Relaxed structures: RbMgAgTe2

Films of RbMgAgTe2 with (100) faces were cut to different thicknesses. Each has the bulk's composition, and bare surfaces. The in-plane lattice was held at the bulk's, and all atoms relaxed.

RbMgAgTe2 (I-4m2), relaxed in HSE06 (our DFT code):
{"group": "I-4m2", "cell": {"a": 4.568, "c": 15.623}, "sites": [["Ag", "2c", 0, 0.5, 0.25], ["Mg", "2d", 0, 0.5, 0.75], ["Rb", "2a", 0, 0, 0], ["Te", "4e", 0, 0, 0.3602]]}

RbMgAgTe2 (I-4m2), relaxed in SOGGA (VASP):
{"group": "I-4m2", "cell": {"a": 4.46, "c": 15.232}, "sites": [["Ag", "2c", 0, 0.5, 0.25], ["Mg", "2d", 0, 0.5, 0.75], ["Rb", "2a", 0, 0, 0], ["Te", "4e", 0, 0, 0.3644]]}

The (100) surface of RbMgAgTe2 (I-4m2), 6.7 Å film, relaxed in HSE06 (our DFT code):
15
Lattice="4.5681 0 0 0 15.622 0 0 0 17.4825" pbc="T T F"
Te 2.284 13.104 6.115
Te 2.284 2.394 6.332
Rb 2.284 7.565 6.675
Ag 0 3.725 6.823
Mg 0 11.879 6.803
Rb 0 0.394 8.741
Mg 2.284 3.797 8.741
Te 0 5.833 8.741
Te 0 9.893 8.741
Ag 2.284 12.102 8.741
Ag 0 3.725 10.659
Mg 0 11.879 10.68
Rb 2.284 7.565 10.808
Te 2.284 2.394 11.15
Te 2.284 13.104 11.368

The (100) surface of RbMgAgTe2 (I-4m2), 6.7 Å film, relaxed in PBEsol (our DFT code):
15
Lattice="4.4825 0 0 0 15.3097 0 0 0 17.4825" pbc="T T F"
Te 2.241 13.02 6.225
Te 2.241 2.338 6.287
Rb 2.241 7.324 6.628
Ag 0 3.624 6.941
Mg 0 11.715 6.869
Rb 0 0.297 8.741
Mg 2.241 3.687 8.741
Te 0 5.756 8.741
Te 0 9.656 8.741
Ag 2.241 11.729 8.741
Ag 0 3.624 10.541
Mg 0 11.715 10.614
Rb 2.241 7.324 10.855
Te 2.241 2.338 11.196
Te 2.241 13.02 11.257

The (100) surface of RbMgAgTe2 (I-4m2), 6.7 Å film, relaxed in r2SCAN (our DFT code):
15
Lattice="4.5508 0 0 0 15.5956 0 0 0 17.4825" pbc="T T F"
Te 2.275 13.141 6.134
Te 2.275 2.371 6.318
Rb 2.275 7.535 6.648
Mg 0 11.897 6.827
Ag 0 3.677 6.904
Rb 0 0.334 8.741
Mg 2.275 3.778 8.741
Te 0 5.83 8.741
Te 0 9.886 8.741
Ag 2.275 12.099 8.741
Ag 0 3.677 10.578
Mg 0 11.897 10.655
Rb 2.275 7.535 10.835
Te 2.275 2.371 11.165
Te 2.275 13.141 11.349

The (100) surface of RbMgAgTe2 (I-4m2), 6.7 Å film, relaxed in SOGGA (VASP):
15
Lattice="4.4595 0 0 0 15.2343 0 0 0 17.4825" pbc="T T F"
Te 2.23 12.984 6.249
Te 2.23 2.336 6.278
Rb 2.23 7.261 6.611
Mg 0 11.664 6.886
Ag 0 3.614 6.95
Rb 0 0.288 8.741
Mg 2.23 3.669 8.741
Te 0 5.734 8.741
Te 0 9.59 8.741
Ag 2.23 11.641 8.741
Ag 0 3.614 10.532
Mg 0 11.664 10.596
Rb 2.23 7.261 10.872
Te 2.23 2.336 11.205
Te 2.23 12.984 11.234

The (100) surface of RbMgAgTe2 (I-4m2), 9.0 Å film, relaxed in HSE06 (our DFT code) (doubtful: the cells may differ in a second way, such as a distortion that only some of them made, so their differences needn't come from the stated change):
20
Lattice="4.5681 0 0 0 15.622 0 0 0 19.7237" pbc="T T F"
Te 2.284 13.174 4.722
Mg 0 11.839 5.327
Rb 0 15.579 6.897
Ag 2.284 11.743 7.262
Te 0 9.978 7.385
Te 2.284 2.807 7.451
Rb 2.284 7.112 7.698
Ag 0 3.945 8.264
Te 2.284 13.622 9.4
Mg 0 11.743 9.622
Mg 2.284 3.932 10.102
Te 0 5.811 10.324
Ag 2.284 11.756 11.46
Rb 0 14.923 12.025
Te 2.284 2.167 12.338
Te 0 10.618 12.273
Ag 0 3.932 12.461
Rb 2.284 7.768 12.826
Mg 2.284 4.028 14.396
Te 0 5.363 15.002

The (100) surface of RbMgAgTe2 (I-4m2), 9.0 Å film, relaxed in PBEsol (our DFT code) (doubtful: the cells may differ in a second way, such as a distortion that only some of them made, so their differences needn't come from the stated change):
20
Lattice="4.4825 0 0 0 15.3097 0 0 0 19.7237" pbc="T T F"
Te 2.241 12.995 4.823
Mg 0 11.606 5.409
Rb 0 15.285 6.962
Ag 2.241 11.477 7.302
Te 2.241 2.822 7.425
Te 0 9.693 7.404
Rb 2.241 6.834 7.651
Ag 0 3.878 8.386
Te 2.241 13.416 9.346
Mg 0 11.508 9.573
Mg 2.241 3.853 10.151
Te 0 5.761 10.377
Ag 2.241 11.533 11.338
Rb 0 14.488 12.073
Te 2.241 2.038 12.32
Te 0 10.477 12.298
Ag 0 3.822 12.422
Rb 2.241 7.63 12.762
Mg 2.241 3.951 14.315
Te 0 5.34 14.901

The (100) surface of RbMgAgTe2 (I-4m2), 9.0 Å film, relaxed in r2SCAN (our DFT code) (doubtful: the cells may differ in a second way, such as a distortion that only some of them made, so their differences needn't come from the stated change):
20
Lattice="4.5508 0 0 0 15.5956 0 0 0 19.7237" pbc="T T F"
Te 2.275 13.164 4.747
Mg 0 11.822 5.368
Rb 0 15.56 6.921
Ag 2.275 11.716 7.275
Te 2.275 2.849 7.418
Te 0 9.934 7.41
Rb 2.275 7.025 7.637
Ag 0 3.935 8.327
Te 2.275 13.631 9.382
Mg 0 11.736 9.613
Mg 2.275 3.938 10.111
Te 0 5.833 10.342
Ag 2.275 11.732 11.396
Rb 0 14.823 12.087
Te 2.275 2.136 12.314
Te 0 10.647 12.306
Ag 0 3.918 12.449
Rb 2.275 7.762 12.803
Mg 2.275 4.024 14.355
Te 0 5.366 14.977

The (100) surface of RbMgAgTe2 (I-4m2), 9.0 Å film, relaxed in SOGGA (VASP) (doubtful: the cells may differ in a second way, such as a distortion that only some of them made, so their differences needn't come from the stated change):
20
Lattice="4.4595 0 0 0 15.2343 0 0 0 19.7237" pbc="T T F"
Te 2.23 12.936 4.87
Mg 0 11.541 5.46
Rb 0 15.21 6.987
Ag 2.23 11.413 7.348
Te 2.23 2.829 7.401
Te 0 9.628 7.446
Rb 2.23 6.764 7.609
Ag 0 3.867 8.382
Te 2.23 13.368 9.362
Mg 0 11.465 9.587
Mg 2.23 3.848 10.136
Te 0 5.751 10.362
Ag 2.23 11.484 11.341
Rb 0 14.381 12.114
Te 2.23 2.011 12.278
Te 0 10.446 12.322
Ag 0 3.796 12.375
Rb 2.23 7.593 12.737
Mg 2.23 3.924 14.264
Te 0 5.319 14.854

The (100) surface of RbMgAgTe2 (I-4m2), 11.2 Å film, relaxed in HSE06 (our DFT code):
25
Lattice="4.5681 0 0 0 15.622 0 0 0 21.965" pbc="T T F"
Te 2.284 13.146 6.093
Te 2.284 2.341 6.291
Ag 0 3.698 6.753
Rb 2.284 7.675 6.809
Mg 0 11.921 6.775
Rb 0 0.183 8.257
Mg 2.284 3.847 8.641
Te 0 5.72 8.724
Te 0 9.955 8.729
Ag 2.284 11.816 8.677
Te 2.284 2.242 10.982
Ag 0 3.911 10.982
Rb 2.284 7.693 10.982
Mg 0 11.763 10.982
Te 2.284 13.44 10.982
Te 0 5.72 13.241
Te 0 9.955 13.236
Mg 2.284 3.847 13.324
Ag 2.284 11.816 13.288
Rb 0 0.183 13.708
Ag 0 3.698 15.212
Rb 2.284 7.675 15.156
Mg 0 11.921 15.19
Te 2.284 2.341 15.674
Te 2.284 13.146 15.872

The (100) surface of RbMgAgTe2 (I-4m2), 11.2 Å film, relaxed in PBEsol (our DFT code):
25
Lattice="4.4825 0 0 0 15.3097 0 0 0 21.965" pbc="T T F"
Te 2.241 2.493 6.249
Te 2.241 13.097 6.284
Rb 2.241 7.179 6.761
Ag 0 3.773 6.939
Mg 0 11.77 6.895
Rb 0 0.242 8.243
Te 0 9.652 8.664
Ag 2.241 11.495 8.724
Mg 2.241 3.753 8.768
Te 0 5.633 8.971
Te 2.241 1.966 10.982
Ag 0 3.629 10.982
Rb 2.241 7.742 10.982
Mg 0 11.425 10.982
Te 2.241 13.125 10.982
Te 0 5.633 12.994
Mg 2.241 3.753 13.197
Ag 2.241 11.495 13.241
Te 0 9.652 13.301
Rb 0 0.242 13.722
Ag 0 3.773 15.026
Mg 0 11.77 15.07
Rb 2.241 7.179 15.204
Te 2.241 2.493 15.716
Te 2.241 13.097 15.681

The (100) surface of RbMgAgTe2 (I-4m2), 11.2 Å film, relaxed in r2SCAN (our DFT code):
25
Lattice="4.5508 0 0 0 15.5956 0 0 0 21.965" pbc="T T F"
Te 2.275 13.181 6.132
Te 2.275 2.337 6.281
Ag 0 3.669 6.838
Rb 2.275 7.626 6.788
Mg 0 11.935 6.811
Rb 0 0.176 8.314
Mg 2.275 3.832 8.654
Te 0 9.93 8.727
Ag 2.275 11.801 8.685
Te 0 5.712 8.76
Te 2.275 2.195 10.982
Ag 0 3.875 10.982
Rb 2.275 7.714 10.982
Mg 0 11.738 10.982
Te 2.275 13.432 10.982
Te 0 5.712 13.205
Te 0 9.93 13.238
Mg 2.275 3.832 13.311
Ag 2.275 11.801 13.28
Rb 0 0.176 13.651
Ag 0 3.669 15.127
Rb 2.275 7.626 15.177
Mg 0 11.935 15.154
Te 2.275 2.337 15.684
Te 2.275 13.181 15.833

The (100) surface of RbMgAgTe2 (I-4m2), 11.2 Å film, relaxed in SOGGA (VASP):
25
Lattice="4.4595 0 0 0 15.2343 0 0 0 21.965" pbc="T T F"
Te 2.23 2.53 6.249
Te 2.23 13.064 6.321
Rb 2.23 7.062 6.745
Mg 0 11.723 6.923
Ag 0 3.79 6.974
Rb 0 0.255 8.251
Te 0 9.582 8.656
Ag 2.23 11.418 8.741
Mg 2.23 3.738 8.799
Te 0 5.614 9.022
Te 2.23 1.915 10.982
Ag 0 3.577 10.982
Rb 2.23 7.747 10.982
Mg 0 11.347 10.982
Te 2.23 13.055 10.982
Te 0 5.614 12.943
Mg 2.23 3.738 13.166
Ag 2.23 11.418 13.224
Te 0 9.582 13.309
Rb 0 0.255 13.714
Ag 0 3.79 14.991
Mg 0 11.723 15.042
Rb 2.23 7.062 15.22
Te 2.23 13.064 15.644
Te 2.23 2.53 15.716

The (100) surface of RbMgAgTe2 (I-4m2), 13.4 Å film, relaxed in HSE06 (our DFT code) (doubtful: the cells may differ in a second way, such as a distortion that only some of them made, so their differences needn't come from the stated change):
30
Lattice="4.5681 0 0 0 15.622 0 0 0 24.2062" pbc="T T F"
Te 2.284 13.321 4.19
Mg 0 11.926 4.685
Rb 0 15.513 6.492
Te 0 9.958 6.628
Ag 2.284 11.713 6.636
Te 2.284 2.08 8.45
Ag 0 3.514 8.807
Rb 2.284 8.077 8.832
Mg 0 11.729 8.879
Te 2.284 13.444 8.896
Te 0 5.655 10.615
Mg 2.284 3.89 10.658
Rb 0 0.065 10.931
Te 0 10.081 11.183
Ag 2.284 11.819 11.238
Te 2.284 2.27 13.023
Ag 0 4.008 12.968
Rb 2.284 7.876 13.275
Mg 0 11.701 13.548
Te 2.284 13.466 13.591
Mg 2.284 3.918 15.327
Te 0 5.633 15.31
Rb 0 0.266 15.374
Ag 2.284 11.325 15.4
Te 0 9.891 15.756
Te 2.284 2.147 17.578
Ag 0 3.902 17.571
Rb 2.284 7.702 17.714
Mg 2.284 4.115 19.521
Te 0 5.51 20.016

The (100) surface of RbMgAgTe2 (I-4m2), 13.4 Å film, relaxed in PBEsol (our DFT code) (doubtful: the cells may differ in a second way, such as a distortion that only some of them made, so their differences needn't come from the stated change):
30
Lattice="4.4825 0 0 0 15.3097 0 0 0 24.2062" pbc="T T F"
Te 2.241 13.166 4.323
Mg 0 11.72 4.782
Te 0 9.686 6.63
Rb 0 15.235 6.587
Ag 2.241 11.461 6.693
Te 2.241 2.06 8.518
Rb 2.241 7.858 8.839
Mg 0 11.473 8.856
Te 2.241 13.215 8.896
Ag 0 3.457 9.032
Mg 2.241 3.811 10.789
Te 0 5.602 10.767
Rb 0 0.047 10.955
Te 0 9.799 11.123
Ag 2.241 11.543 11.164
Ag 0 3.888 13.042
Te 2.241 2.144 13.083
Rb 2.241 7.702 13.251
Mg 0 11.466 13.417
Te 2.241 13.257 13.439
Ag 2.241 11.112 15.174
Te 0 5.56 15.31
Rb 0 0.203 15.367
Mg 2.241 3.818 15.351
Te 0 9.715 15.688
Ag 0 3.806 17.513
Te 2.241 2.032 17.576
Rb 2.241 7.58 17.619
Mg 2.241 4.065 19.425
Te 0 5.511 19.884

The (100) surface of RbMgAgTe2 (I-4m2), 13.4 Å film, relaxed in r2SCAN (our DFT code) (doubtful: the cells may differ in a second way, such as a distortion that only some of them made, so their differences needn't come from the stated change):
30
Lattice="4.5508 0 0 0 15.5956 0 0 0 24.2062" pbc="T T F"
Te 2.275 13.327 4.204
Mg 0 11.921 4.698
Rb 0 15.495 6.51
Te 0 9.924 6.611
Ag 2.275 11.692 6.632
Te 2.275 2.091 8.464
Rb 2.275 8.042 8.824
Ag 0 3.5 8.918
Mg 0 11.702 8.859
Te 2.275 13.429 8.883
Mg 2.275 3.888 10.701
Te 0 5.671 10.671
Rb 0 0.049 10.944
Te 0 10.044 11.159
Ag 2.275 11.788 11.209
Te 2.275 2.247 13.047
Ag 0 3.99 12.997
Rb 2.275 7.847 13.262
Mg 0 11.686 13.506
Te 2.275 13.469 13.536
Mg 2.275 3.904 15.347
Te 0 5.631 15.323
Ag 2.275 11.298 15.288
Rb 0 0.244 15.382
Te 0 9.888 15.742
Te 2.275 2.126 17.595
Ag 0 3.894 17.574
Rb 2.275 7.697 17.696
Mg 2.275 4.123 19.508
Te 0 5.53 20.002

The (100) surface of RbMgAgTe2 (I-4m2), 13.4 Å film, relaxed in SOGGA (VASP) (doubtful: the cells may differ in a second way, such as a distortion that only some of them made, so their differences needn't come from the stated change):
30
Lattice="4.4595 0 0 0 15.2343 0 0 0 24.2062" pbc="T T F"
Te 2.23 13.115 4.346
Mg 0 11.66 4.802
Te 0 9.62 6.633
Rb 0 15.157 6.608
Ag 2.23 11.397 6.707
Te 2.23 2.061 8.54
Rb 2.23 7.813 8.849
Mg 0 11.411 8.849
Te 2.23 13.158 8.892
Ag 0 3.453 9.072
Mg 2.23 3.794 10.821
Te 0 5.588 10.805
Rb 0 0.05 10.953
Te 0 9.736 11.109
Ag 2.23 11.479 11.146
Te 2.23 2.119 13.097
Ag 0 3.862 13.06
Rb 2.23 7.667 13.253
Mg 0 11.412 13.385
Te 2.23 13.205 13.402
Ag 2.23 11.07 15.134
Te 0 5.541 15.314
Rb 0 0.196 15.357
Mg 2.23 3.794 15.357
Te 0 9.678 15.666
Ag 0 3.78 17.499
Te 2.23 2.003 17.573
Rb 2.23 7.54 17.598
Mg 2.23 4.043 19.405
Te 0 5.497 19.861
